Relaxed crystal structures

PtSbS (P213), relaxed in r2SCAN:
{"group": "P2_13", "cell": {"a": 6.245}, "sites": [["Pt", "4a", 0.2571, 0.2571, 0.2571], ["Sb", "4a", 0.6286, 0.6286, 0.6286], ["S", "4a", 0.862, 0.862, 0.862]]}

PtAsS (P213), relaxed in r2SCAN:
{"group": "P2_13", "cell": {"a": 5.987}, "sites": [["Pt", "4a", 0.2481, 0.2481, 0.2481], ["As", "4a", 0.6355, 0.6355, 0.6355], ["S", "4a", 0.8581, 0.8581, 0.8581]]}

PtAsS (P213), relaxed in PBEsol:
{"group": "P2_13", "cell": {"a": 5.937}, "sites": [["Pt", "4a", 0.2518, 0.2518, 0.2518], ["As", "4a", 0.6328, 0.6328, 0.6328], ["S", "4a", 0.8595, 0.8595, 0.8595]]}

NiAsS (P213), relaxed in r2SCAN:
{"group": "P2_13", "cell": {"a": 5.676}, "sites": [["Ni", "4a", 0.2554, 0.2554, 0.2554], ["As", "4a", 0.6311, 0.6311, 0.6311], ["S", "4a", 0.8649, 0.8649, 0.8649]]}

PtSbS (Pmn21), relaxed in r2SCAN:
{"group": "Pmn2_1", "cell": {"a": 4.027, "b": 5.093, "c": 6.182}, "sites": [["Pt", "2a", 0, 0.2437, 0], ["Sb", "2a", 0, 0.4548, 0.3854], ["S", "2a", 0, 0.0519, 0.6279]]}

PdAsS (Pnma), relaxed in r2SCAN:
{"group": "Pnma", "cell": {"a": 11.559, "b": 3.963, "c": 5.44}, "sites": [["Pd", "4c", 0.1748, 0.25, 0.0594], ["As", "4c", 0.0172, 0.25, 0.3513], ["S", "4c", 0.1591, 0.75, 0.8283]]}

BiPtS (Imma), relaxed in r2SCAN:
{"group": "Imma", "cell": {"a": 6.989, "b": 7.722, "c": 4.927}, "sites": [["Bi", "4a", 0, 0, 0], ["Pt", "4c", 0.25, 0.25, 0.25], ["S", "4e", 0, 0.25, 0.5637]]}
